Crystal record: PtAl4Ge (P4/mmm)

The starting structure is a guess, made by putting other elements into another crystal's structure, and relaxing or resizing it with learned potentials.

Method
r2SCAN: meta-GGA DFT (our DFT code), gave the structure
PBEsol: plane-wave DFT (our DFT code), relaxed for itself
PET-MAD-S 1.6: machine-learned potential, relaxed for itself

Computing times, on virtual CPUs of a shared AMD EPYC server
Method | k-points | One run
r2SCAN (our DFT code) | 9×9×6 | 23 s on 1 CPU
r2SCAN (VASP) | 9×9×6 | not given
PBEsol (our DFT code) | 9×9×6 | 18 s on 1 CPU
r2SCAN+SOC (our DFT code) | 9×9×6 | 2.2 min on 4 CPUs
MS1 (VASP) | 9×9×6 | not given
HSE06 (our DFT code) | 9×9×6 | 56 s on 4 CPUs
HISS+SOC (our DFT code) | 9×9×6 | 1.8 min on 16 CPUs
PET-MAD-S 1.6 | n/a | under 1 s on 1 CPU
One run is the wall time to compute the 6-atom cell from scratch, at fixed geometry with those k-points, plus any analysis of its bands, orbitals and charges, which differs between methods.

The density of states is a broadened average over interpolated bands, and can be 20% or more from the value at the Fermi level itself.

Structure
The crystal is tetragonal, P4/mmm (No. 123), with a = 4.269 Å, c = 5.857 Å. Its sites are Al 4i (0, 1/2, 0.234); Ge 1d (1/2, 1/2, 1/2); Pt 1a (0, 0, 0).

Properties
Property | r2SCAN | PBEsol | PET-MAD-S 1.6
Formation energy (eV/atom) | −0.510 | −0.458 | −0.524
Volume per atom (Å³) | 17.79 | 17.75 | 17.63
Bulk modulus (GPa) | n/a | 104 | 97
Density of states at E_F (states/eV per atom) | 0.20 | 0.24 | n/a
Highest phonon at Γ (cm⁻¹) | n/a | 360 | 345

It has no band gap in r2SCAN. It has none in HSE06 or HISS+SOC either.

Stability
At 0 K, PBEsol finds no imaginary vibration at the zone centre.